Relaxed crystal structures

NaLiSb2O6 (R3), relaxed in r2SCAN:
{"group": "R3", "cell": {"a": 5.307, "c": 13.476}, "sites": [["Li", "3a", 0, 0, 0.29], ["Na", "3a", 0, 0, 0.7698], ["Sb", "3a", 0, 0, 0.0032], ["Sb", "3a", 0, 0, 0.5053], ["O", "9b", 0.0808, 0.3465, 0.0794], ["O", "9b", 0.6606, 0.9468, 0.5826]]}
